Relaxed surfaces of Li8NiMg (P4mm)

Miller indices refer to the conventional cell with roughly a = 3.0 Å, c = 63.3 Å. A slab's termination, or an adsorbate's site, needn't be the most stable one. Unless it was free, the lattice is the bulk crystal's, which may come from another functional.

A (001) slab with N2 added as an adsorbate (Li96Mg12N2Ni12), relaxed in RPBE with the first 108 atoms held:
122
Lattice="6.0977 0 0 0 6.0977 0 0 0 75.0491" pbc="T T F"
Li 0 0 5.892
Li 3.049 0 5.892
Li 0 3.049 5.892
Li 3.049 3.049 5.892
Ni 1.524 1.524 7.354
Ni 4.573 1.524 7.354
Ni 1.524 4.573 7.354
Ni 4.573 4.573 7.354
Mg 0 0 8.882
Mg 3.049 0 8.882
Mg 0 3.049 8.882
Mg 3.049 3.049 8.882
Li 1.524 1.524 11.173
Li 4.573 1.524 11.173
Li 1.524 4.573 11.173
Li 4.573 4.573 11.173
Li 0 0 13.403
Li 3.049 0 13.403
Li 0 3.049 13.403
Li 3.049 3.049 13.403
Li 1.524 1.524 15.656
Li 4.573 1.524 15.656
Li 1.524 4.573 15.656
Li 4.573 4.573 15.656
Li 0 0 17.898
Li 3.049 0 17.898
Li 0 3.049 17.898
Li 3.049 3.049 17.898
Li 1.524 1.524 20.136
Li 4.573 1.524 20.136
Li 1.524 4.573 20.136
Li 4.573 4.573 20.136
Li 0 0 22.377
Li 3.049 0 22.377
Li 0 3.049 22.377
Li 3.049 3.049 22.377
Li 1.524 1.524 24.622
Li 4.573 1.524 24.622
Li 1.524 4.573 24.622
Li 4.573 4.573 24.622
Li 0 0 26.864
Li 3.049 0 26.864
Li 0 3.049 26.864
Li 3.049 3.049 26.864
Li 1.524 1.524 29.104
Li 4.573 1.524 29.104
Li 1.524 4.573 29.104
Li 4.573 4.573 29.104
Li 0 0 31.346
Li 3.049 0 31.346
Li 0 3.049 31.346
Li 3.049 3.049 31.346
Li 1.524 1.524 33.587
Li 4.573 1.524 33.587
Li 1.524 4.573 33.587
Li 4.573 4.573 33.587
Li 0 0 35.831
Li 3.049 0 35.831
Li 0 3.049 35.831
Li 3.049 3.049 35.831
Li 1.524 1.524 38.071
Li 4.573 1.524 38.071
Li 1.524 4.573 38.071
Li 4.573 4.573 38.071
Li 0 0 40.312
Li 3.049 0 40.312
Li 0 3.049 40.312
Li 3.049 3.049 40.312
Li 1.524 1.524 42.554
Li 4.573 1.524 42.554
Li 1.524 4.573 42.554
Li 4.573 4.573 42.554
Li 0 0 44.797
Li 3.049 0 44.797
Li 0 3.049 44.797
Li 3.049 3.049 44.797
Li 1.524 1.524 47.039
Li 4.573 1.524 47.039
Li 1.524 4.573 47.039
Li 4.573 4.573 47.039
Li 0 0 49.277
Li 3.049 0 49.277
Li 0 3.049 49.277
Li 3.049 3.049 49.277
Li 1.524 1.524 51.519
Li 4.573 1.524 51.519
Li 1.524 4.573 51.519
Li 4.573 4.573 51.519
Li 0 0 53.77
Li 3.049 0 53.77
Li 0 3.049 53.77
Li 3.049 3.049 53.77
Li 1.524 1.524 56.018
Li 4.573 1.524 56.018
Li 1.524 4.573 56.018
Li 4.573 4.573 56.018
Li 0 0 58.213
Li 3.049 0 58.213
Li 0 3.049 58.213
Li 3.049 3.049 58.213
Mg 1.524 1.524 60.473
Mg 4.573 1.524 60.473
Mg 1.524 4.573 60.473
Mg 4.573 4.573 60.473
Ni 0 0 62.044
Ni 3.049 0 62.044
Ni 0 3.049 62.044
Ni 3.049 3.049 62.044
Mg 1.524 1.524 63.528
Mg 4.573 1.524 63.686
Mg 1.523 4.573 63.686
Mg 4.573 4.573 63.783
Ni 0.159 0.159 65.256
Ni 2.89 0.158 65.254
Ni 0.159 2.89 65.256
Ni 2.891 2.891 65.254
Li 4.574 4.573 66.563
Li 4.573 1.524 66.681
Li 1.525 4.573 66.681
Li 1.527 1.525 67.052
N 1.569 1.533 69.198
N 1.599 1.539 70.313

A (001) slab with N2 added as an adsorbate (Li96Mg12N2Ni12), relaxed in RPBE with the first 108 atoms held:
122
Lattice="6.0977 0 0 0 6.0977 0 0 0 75.0491" pbc="T T F"
Li 1.524 1.524 5.886
Li 4.573 1.524 5.886
Li 1.524 4.573 5.886
Li 4.573 4.573 5.886
Ni 0 0 7.342
Ni 3.049 0 7.342
Ni 0 3.049 7.342
Ni 3.049 3.049 7.342
Mg 1.524 1.524 8.888
Mg 4.573 1.524 8.888
Mg 1.524 4.573 8.888
Mg 4.573 4.573 8.888
Ni 0 0 10.505
Ni 3.049 0 10.505
Ni 0 3.049 10.505
Ni 3.049 3.049 10.505
Mg 1.524 1.524 12.076
Mg 4.573 1.524 12.076
Mg 1.524 4.573 12.076
Mg 4.573 4.573 12.076
Li 0 0 14.336
Li 3.049 0 14.336
Li 0 3.049 14.336
Li 3.049 3.049 14.336
Li 1.524 1.524 16.531
Li 4.573 1.524 16.531
Li 1.524 4.573 16.531
Li 4.573 4.573 16.531
Li 0 0 18.779
Li 3.049 0 18.779
Li 0 3.049 18.779
Li 3.049 3.049 18.779
Li 1.524 1.524 21.031
Li 4.573 1.524 21.031
Li 1.524 4.573 21.031
Li 4.573 4.573 21.031
Li 0 0 23.272
Li 3.049 0 23.272
Li 0 3.049 23.272
Li 3.049 3.049 23.272
Li 1.524 1.524 25.51
Li 4.573 1.524 25.51
Li 1.524 4.573 25.51
Li 4.573 4.573 25.51
Li 0 0 27.752
Li 3.049 0 27.752
Li 0 3.049 27.752
Li 3.049 3.049 27.752
Li 1.524 1.524 29.995
Li 4.573 1.524 29.995
Li 1.524 4.573 29.995
Li 4.573 4.573 29.995
Li 0 0 32.237
Li 3.049 0 32.237
Li 0 3.049 32.237
Li 3.049 3.049 32.237
Li 1.524 1.524 34.478
Li 4.573 1.524 34.478
Li 1.524 4.573 34.478
Li 4.573 4.573 34.478
Li 0 0 36.718
Li 3.049 0 36.718
Li 0 3.049 36.718
Li 3.049 3.049 36.718
Li 1.524 1.524 38.962
Li 4.573 1.524 38.962
Li 1.524 4.573 38.962
Li 4.573 4.573 38.962
Li 0 0 41.203
Li 3.049 0 41.203
Li 0 3.049 41.203
Li 3.049 3.049 41.203
Li 1.524 1.524 43.445
Li 4.573 1.524 43.445
Li 1.524 4.573 43.445
Li 4.573 4.573 43.445
Li 0 0 45.685
Li 3.049 0 45.685
Li 0 3.049 45.685
Li 3.049 3.049 45.685
Li 1.524 1.524 47.927
Li 4.573 1.524 47.927
Li 1.524 4.573 47.927
Li 4.573 4.573 47.927
Li 0 0 50.172
Li 3.049 0 50.172
Li 0 3.049 50.172
Li 3.049 3.049 50.172
Li 1.524 1.524 52.414
Li 4.573 1.524 52.414
Li 1.524 4.573 52.414
Li 4.573 4.573 52.414
Li 0 0 54.651
Li 3.049 0 54.651
Li 0 3.049 54.651
Li 3.049 3.049 54.651
Li 1.524 1.524 56.893
Li 4.573 1.524 56.893
Li 1.524 4.573 56.893
Li 4.573 4.573 56.893
Li 0 0 59.147
Li 3.049 0 59.147
Li 0 3.049 59.147
Li 3.049 3.049 59.147
Li 1.524 1.524 61.376
Li 4.573 1.524 61.376
Li 1.524 4.573 61.376
Li 4.573 4.573 61.376
Mg -0.001 -0.001 63.632
Mg 3.049 0 63.651
Mg 0 3.049 63.651
Mg 3.048 3.048 63.671
Ni 1.507 1.508 65.18
Ni 4.589 1.509 65.179
Ni 1.509 4.589 65.179
Ni 4.588 4.588 65.178
Li 3.049 0 66.632
Li 0 3.049 66.634
Li 3.048 3.048 66.617
Li 6.096 6.096 66.664
N 0.335 0.226 70.494
N 0.89 0.662 71.346
